Relaxed structures from a DFT study of the L12 Al3Sc(111) / 8.1 Si atoms per nm² / L12 Al3Sc(111) junction

They can include metastable forms and reference structures, such as a clean host or a free molecule. Learned potentials proposed many of the starting structures, and made any amorphous part.

One of the parted halves (57 Al, 19 Sc and 7 Si atoms), relaxed in r2SCAN with the first 24 atoms held:
83
Lattice="10.0101 0 0 -5.005 8.669 0 0 0 37" pbc="T T F"
Sc 3.337 0 27.448
Al 8.342 0 27.448
Al 0.834 1.445 27.448
Al 5.839 1.445 27.448
Sc -1.669 2.89 27.448
Al 3.337 2.89 27.448
Al 0.834 4.335 27.448
Al 5.839 4.335 27.448
Al -1.669 5.78 27.448
Sc 3.337 5.78 27.448
Al -4.171 7.224 27.448
Al 0.834 7.224 27.448
Al 1.668 0 29.808
Sc 6.673 0 29.808
Al -0.834 1.445 29.808
Al 4.171 1.445 29.808
Sc 1.668 2.89 29.808
Al 6.673 2.89 29.808
Al -0.834 4.335 29.808
Al 4.171 4.335 29.808
Sc -3.337 5.78 29.808
Al 1.668 5.78 29.808
Al -0.834 7.224 29.808
Al 4.171 7.224 29.808
Al 5.822 1.387 15.661
Al 3.26 2.884 15.725
Al 5.835 4.349 15.73
Al 0.813 4.338 15.806
Al -1.657 5.774 15.777
Al 0.827 7.217 15.753
Al 0.819 1.386 15.905
Al 3.357 8.641 15.885
Sc 8.268 2.826 15.99
Al -4.169 7.224 15.952
Sc 3.364 0.018 16.337
Sc 3.34 5.742 16.339
Al 0.03 5.877 18.032
Si 7.477 1.293 18.136
Al 0.038 2.862 18.132
Sc 4.968 2.853 18.136
Al -2.505 4.44 18.122
Si 5.327 0.024 18.156
Si 2.286 1.671 18.165
Si 2.323 4.085 18.175
Si 5.307 5.764 18.172
Si -2.633 6.999 18.189
Si 2.459 7.512 18.168
Sc 3.349 0.036 20.184
Sc 3.366 5.766 20.181
Al 8.41 0.004 20.319
Al 0.798 1.416 20.329
Al 0.796 4.35 20.327
Al -1.633 5.774 20.345
Al 0.83 7.196 20.34
Al -4.182 7.269 20.324
Al 5.83 1.454 20.432
Al 3.331 2.895 20.433
Sc 8.296 2.852 20.375
Al 5.854 4.325 20.41
Sc 6.682 0.003 22.713
Al -0.829 1.443 22.71
Al 4.158 1.425 22.717
Sc 1.664 2.89 22.726
Al 6.67 2.891 22.743
Al -0.829 4.341 22.708
Al 4.16 4.35 22.709
Sc -3.333 5.776 22.725
Al 1.678 5.782 22.672
Al -0.836 7.232 22.674
Al 4.166 7.206 22.676
Al -3.32 8.665 22.671
Sc 0.002 5.782 25.046
Sc -5.002 8.667 25.049
Al 5.002 0 25.08
Al 2.508 1.435 25.082
Al 7.511 1.447 25.09
Al -0.001 2.89 25.088
Sc 5.002 2.891 25.076
Al -2.501 4.336 25.09
Al 2.507 4.343 25.08
Al 4.996 5.781 25.083
Al -2.497 7.233 25.077
Al 2.51 7.216 25.074

One of the parted halves (57 Al, 19 Sc and 7 Si atoms), relaxed in r2SCAN with the first 24 atoms held:
83
Lattice="10.0101 0 0 -5.005 8.669 0 0 0 37" pbc="T T F"
Al 1.668 0 6.5
Sc 6.673 0 6.5
Al -0.834 1.445 6.5
Al 4.171 1.445 6.5
Sc 1.668 2.89 6.5
Al 6.673 2.89 6.5
Al -0.834 4.335 6.5
Al 4.171 4.335 6.5
Sc -3.337 5.779 6.5
Al 1.668 5.779 6.5
Al -0.834 7.224 6.5
Al 4.171 7.224 6.5
Sc 3.337 0 8.859
Al 8.342 0 8.859
Al 0.834 1.445 8.859
Al 5.839 1.445 8.859
Sc -1.668 2.89 8.859
Al 3.337 2.89 8.859
Al 0.834 4.335 8.859
Al 5.839 4.335 8.859
Al -1.668 5.779 8.859
Sc 3.337 5.779 8.859
Al -4.171 7.224 8.859
Al 0.834 7.224 8.859
Al 5.002 -0.001 11.228
Al 2.509 1.434 11.226
Al 7.512 1.447 11.218
Al 0 2.89 11.22
Sc 5.003 2.891 11.232
Al -2.501 4.335 11.217
Al 2.508 4.342 11.228
Al 4.996 5.78 11.225
Al -2.496 7.233 11.231
Al 2.51 7.216 11.234
Sc 0.003 5.782 11.262
Sc -5.002 8.667 11.259
Sc 6.682 0.003 13.595
Al -0.828 1.443 13.598
Al 4.159 1.425 13.591
Sc 1.665 2.89 13.582
Al 6.671 2.89 13.565
Al -0.828 4.34 13.6
Al 4.16 4.35 13.599
Sc -3.332 5.776 13.583
Al 1.679 5.781 13.636
Al -0.836 7.232 13.634
Al 4.167 7.205 13.632
Al -3.319 8.665 13.637
Al 5.832 1.454 15.876
Al 3.333 2.895 15.875
Sc 8.298 2.851 15.933
Al 5.856 4.325 15.898
Al 8.411 0.003 15.989
Al 0.799 1.415 15.979
Al 0.797 4.348 15.98
Al -1.632 5.773 15.963
Al 0.831 7.196 15.968
Al -4.18 7.268 15.984
Sc 3.35 0.035 16.124
Sc 3.367 5.765 16.127
Si 2.286 1.669 18.143
Si 2.326 4.083 18.134
Si 5.309 5.764 18.136
Si -2.629 6.996 18.119
Si 2.46 7.511 18.14
Si 5.329 0.022 18.152
Si 7.477 1.293 18.172
Al 0.04 2.86 18.177
Sc 4.97 2.852 18.172
Al -2.502 4.44 18.186
Al 0.043 5.87 18.276
Sc 3.366 0.018 19.97
Sc 3.341 5.741 19.968
Sc 8.271 2.823 20.319
Al 0.821 1.385 20.404
Al -4.167 7.223 20.355
Al 3.358 8.639 20.422
Al 0.816 4.335 20.506
Al -1.652 5.773 20.528
Al 5.824 1.386 20.648
Al 3.262 2.884 20.584
Al 5.838 4.348 20.576
Al 0.829 7.215 20.555

One of the parted halves (36 Al and 12 Sc atoms), relaxed in r2SCAN with the first 24 atoms held:
48
Lattice="10.0101 0 0 -5.005 8.669 0 0 0 37" pbc="T T F"
Sc 3.337 0 27.448
Al 8.342 0 27.448
Al 0.834 1.445 27.448
Al 5.839 1.445 27.448
Sc -1.669 2.89 27.448
Al 3.337 2.89 27.448
Al 0.834 4.335 27.448
Al 5.839 4.335 27.448
Al -1.669 5.78 27.448
Sc 3.337 5.78 27.448
Al -4.171 7.224 27.448
Al 0.834 7.224 27.448
Al 1.668 0 29.808
Sc 6.673 0 29.808
Al -0.834 1.445 29.808
Al 4.171 1.445 29.808
Sc 1.668 2.89 29.808
Al 6.673 2.89 29.808
Al -0.834 4.335 29.808
Al 4.171 4.335 29.808
Sc -3.337 5.78 29.808
Al 1.668 5.78 29.808
Al -0.834 7.224 29.808
Al 4.171 7.224 29.808
Al 1.701 0 22.611
Al 4.159 1.42 22.608
Al -0.847 1.471 22.61
Al 6.705 2.89 22.611
Al -0.847 4.309 22.609
Al 4.159 4.36 22.609
Al 1.701 5.778 22.613
Al 4.158 7.199 22.609
Al -0.848 7.25 22.609
Sc 6.676 0 22.751
Sc 1.672 2.891 22.751
Sc -3.335 5.78 22.753
Al 4.975 0 25.05
Al 2.52 1.416 25.046
Al 7.525 1.474 25.046
Al -0.03 2.89 25.049
Al -2.486 4.306 25.047
Al 2.52 4.363 25.047
Al 2.52 7.196 25.047
Al -2.484 7.253 25.047
Sc 0.002 0 25.095
Sc 5.006 2.889 25.097
Sc 0.001 5.78 25.095
Al 4.974 5.779 25.05

One of the parted halves (48 Al, 16 Sc and 7 Si atoms), relaxed in r2SCAN with the first 24 atoms held:
71
Lattice="10.0101 0 0 -5.005 8.669 0 0 0 37" pbc="T T F"
Al 1.668 0 6.5
Sc 6.673 0 6.5
Al -0.834 1.445 6.5
Al 4.171 1.445 6.5
Sc 1.668 2.89 6.5
Al 6.673 2.89 6.5
Al -0.834 4.335 6.5
Al 4.171 4.335 6.5
Sc -3.337 5.779 6.5
Al 1.668 5.779 6.5
Al -0.834 7.224 6.5
Al 4.171 7.224 6.5
Sc 3.337 0 8.859
Al 8.342 0 8.859
Al 0.834 1.445 8.859
Al 5.839 1.445 8.859
Sc -1.668 2.89 8.859
Al 3.337 2.89 8.859
Al 0.834 4.335 8.859
Al 5.839 4.335 8.859
Al -1.668 5.779 8.859
Sc 3.337 5.779 8.859
Al -4.171 7.224 8.859
Al 0.834 7.224 8.859
Al 4.998 0.001 11.223
Al 2.504 1.434 11.225
Al 7.512 1.449 11.216
Al 0 2.887 11.214
Sc 4.997 2.891 11.247
Al -2.505 4.338 11.212
Al 2.509 4.343 11.228
Al 4.994 5.778 11.235
Al -2.5 7.229 11.233
Al 2.513 7.218 11.233
Sc 0.005 5.785 11.259
Sc 5.008 8.662 11.256
Sc 6.678 0.016 13.566
Al -0.817 1.413 13.601
Al 4.143 1.429 13.607
Sc 1.663 2.887 13.56
Al 6.658 2.885 13.577
Al -0.826 4.331 13.579
Al 4.162 4.353 13.639
Al 1.696 5.793 13.648
Sc 6.677 5.765 13.578
Al -0.839 7.231 13.639
Al 4.172 7.206 13.662
Al -3.337 8.657 13.653
Al 5.818 1.429 15.908
Sc 8.324 2.812 15.873
Al 0.827 4.362 15.932
Al 0.799 1.441 16.032
Al 3.232 2.917 15.956
Al 5.906 4.337 15.978
Al -1.617 5.743 15.954
Al 0.848 7.265 15.953
Al 3.36 8.66 16.041
Sc 3.297 0.047 16.086
Al -4.119 7.204 16.102
Sc 3.419 5.796 16.181
Si 5.157 0 18.106
Si 7.259 1.266 18.148
Si 2.3 4.207 18.139
Si -2.402 6.907 18.145
Al 0.046 3 18.171
Al -2.336 4.307 18.212
Si 2.309 7.489 18.205
Si 2.263 1.76 18.261
Sc 4.889 2.844 18.282
Si 5.505 5.631 18.318
Al 0.132 5.863 18.271

One of the parted halves (45 Al and 15 Sc atoms), relaxed in r2SCAN with the first 24 atoms held:
60
Lattice="10.0101 0 0 -5.005 8.669 0 0 0 37" pbc="T T F"
Sc 3.337 0 27.448
Al 8.342 0 27.448
Al 0.834 1.445 27.448
Al 5.839 1.445 27.448
Sc -1.669 2.89 27.448
Al 3.337 2.89 27.448
Al 0.834 4.335 27.448
Al 5.839 4.335 27.448
Al -1.669 5.78 27.448
Sc 3.337 5.78 27.448
Al -4.171 7.224 27.448
Al 0.834 7.224 27.448
Al 1.668 0 29.808
Sc 6.673 0 29.808
Al -0.834 1.445 29.808
Al 4.171 1.445 29.808
Sc 1.668 2.89 29.808
Al 6.673 2.89 29.808
Al -0.834 4.335 29.808
Al 4.171 4.335 29.808
Sc -3.337 5.78 29.808
Al 1.668 5.78 29.808
Al -0.834 7.224 29.808
Al 4.171 7.224 29.808
Al 8.37 -0.001 20.229
Al 0.818 1.419 20.233
Al 5.823 1.47 20.235
Al 3.367 2.888 20.232
Al 5.824 4.31 20.232
Al 0.817 4.359 20.229
Al -1.639 5.78 20.229
Al 0.818 7.199 20.233
Al 5.823 7.25 20.232
Sc 3.337 0.002 20.388
Sc 8.34 2.889 20.389
Sc 3.335 5.779 20.388
Al 1.643 0.001 22.677
Sc 6.675 0 22.738
Al -0.821 1.424 22.677
Al 4.184 1.467 22.678
Sc 1.671 2.891 22.735
Al 6.648 2.89 22.679
Al 4.185 4.314 22.678
Al -0.82 4.356 22.677
Sc -3.334 5.78 22.736
Al 1.643 5.779 22.678
Al -0.821 7.203 22.676
Al 4.184 7.246 22.676
Sc -0.001 0 25.065
Al 5.001 0.001 25.078
Al 2.505 1.441 25.077
Al 7.51 1.449 25.078
Al -0.004 2.89 25.077
Sc 5.005 2.89 25.066
Al -2.5 4.331 25.078
Al 2.505 4.338 25.078
Sc 0 5.78 25.065
Al 5.001 5.779 25.077
Al -2.5 7.228 25.077
Al 2.506 7.221 25.078

One of the parted halves (48 Al, 16 Sc and 6 Si atoms), relaxed in r2SCAN with the first 24 atoms held:
70
Lattice="10.0101 0 0 -5.005 8.669 0 0 0 37" pbc="T T F"
Al 1.668 0 6.5
Sc 6.673 0 6.5
Al -0.834 1.445 6.5
Al 4.171 1.445 6.5
Sc 1.668 2.89 6.5
Al 6.673 2.89 6.5
Al -0.834 4.335 6.5
Al 4.171 4.335 6.5
Sc -3.337 5.779 6.5
Al 1.668 5.779 6.5
Al -0.834 7.224 6.5
Al 4.171 7.224 6.5
Sc 3.337 0 8.859
Al 8.342 0 8.859
Al 0.834 1.445 8.859
Al 5.839 1.445 8.859
Sc -1.668 2.89 8.859
Al 3.337 2.89 8.859
Al 0.834 4.335 8.859
Al 5.839 4.335 8.859
Al -1.668 5.779 8.859
Sc 3.337 5.779 8.859
Al -4.171 7.224 8.859
Al 0.834 7.224 8.859
Al 5.001 0 11.23
Al 2.505 1.436 11.228
Al 7.514 1.449 11.217
Al 0.002 2.889 11.214
Al -2.507 4.344 11.208
Al 2.51 4.345 11.226
Al 4.991 5.78 11.232
Al -2.499 7.23 11.233
Al 2.512 7.225 11.229
Sc 4.999 2.886 11.25
Sc 0.005 5.79 11.257
Sc -4.995 8.664 11.256
Sc 6.692 0.021 13.575
Al -0.811 1.413 13.607
Al 4.137 1.423 13.617
Sc 1.663 2.893 13.564
Al 6.664 2.89 13.565
Al -0.831 4.343 13.57
Al 4.162 4.342 13.622
Al 1.697 5.796 13.621
Sc 6.665 5.777 13.58
Al 4.173 7.211 13.637
Al -0.834 7.236 13.664
Al -3.333 8.662 13.673
Sc 8.316 2.834 15.831
Al 5.809 1.44 15.929
Al 0.802 4.387 15.92
Al 0.848 7.235 15.931
Al 0.783 1.46 16.046
Al 3.217 2.917 15.957
Al 5.886 4.362 15.962
Al -1.655 5.75 15.957
Sc 3.293 0.059 16.148
Sc 3.405 5.762 16.078
Al -4.184 7.246 16.143
Al 3.303 8.667 16.186
Si 7.213 1.436 18.116
Si 2.245 4.292 18.101
Si -2.466 6.91 18.144
Si 0.36 8.501 18.113
Al 0.006 3.012 18.176
Al -2.39 4.258 18.211
Si 2.238 1.846 18.312
Sc 4.829 2.883 18.289
Si 5.47 5.633 18.287
Al 0.022 5.916 18.275

One of the parted halves (45 Al, 15 Sc and 1 Si atoms), relaxed in r2SCAN with the first 24 atoms held:
61
Lattice="10.0101 0 0 -5.005 8.669 0 0 0 37" pbc="T T F"
Sc 3.337 0 27.448
Al 8.342 0 27.448
Al 0.834 1.445 27.448
Al 5.839 1.445 27.448
Sc -1.669 2.89 27.448
Al 3.337 2.89 27.448
Al 0.834 4.335 27.448
Al 5.839 4.335 27.448
Al -1.669 5.78 27.448
Sc 3.337 5.78 27.448
Al -4.171 7.224 27.448
Al 0.834 7.224 27.448
Al 1.668 0 29.808
Sc 6.673 0 29.808
Al -0.834 1.445 29.808
Al 4.171 1.445 29.808
Sc 1.668 2.89 29.808
Al 6.673 2.89 29.808
Al -0.834 4.335 29.808
Al 4.171 4.335 29.808
Sc -3.337 5.78 29.808
Al 1.668 5.78 29.808
Al -0.834 7.224 29.808
Al 4.171 7.224 29.808
Si 6.671 0 19.103
Al 0.932 1.461 20.221
Al 3.266 2.969 20.213
Al 0.797 4.238 20.218
Al 5.802 4.432 20.218
Al -1.739 5.701 20.214
Al -4.073 7.209 20.221
Sc 3.438 0 20.332
Sc 8.284 2.801 20.333
Sc 3.279 5.869 20.333
Al 8.753 0.001 20.377
Al 5.628 1.805 20.376
Al 0.623 6.865 20.376
Al 1.657 0 22.647
Sc 6.674 0 22.57
Al -0.83 4.344 22.647
Al 4.175 4.326 22.647
Al -0.815 1.448 22.699
Al 4.156 1.46 22.7
Al 6.666 2.91 22.702
Al 1.661 5.76 22.702
Al -0.849 7.209 22.7
Al 4.19 7.222 22.699
Sc 1.668 2.89 22.789
Sc -3.337 5.78 22.79
Sc 0.012 0 25.062
Al 5.021 0 25.057
Al 2.509 1.439 25.092
Al 7.499 1.432 25.056
Al -0.01 2.886 25.091
Sc 4.998 2.9 25.063
Al 2.504 4.345 25.091
Al 7.509 4.325 25.091
Sc -0.007 5.77 25.063
Al 4.995 5.784 25.091
Al -2.496 7.231 25.092
Al 2.494 7.238 25.056
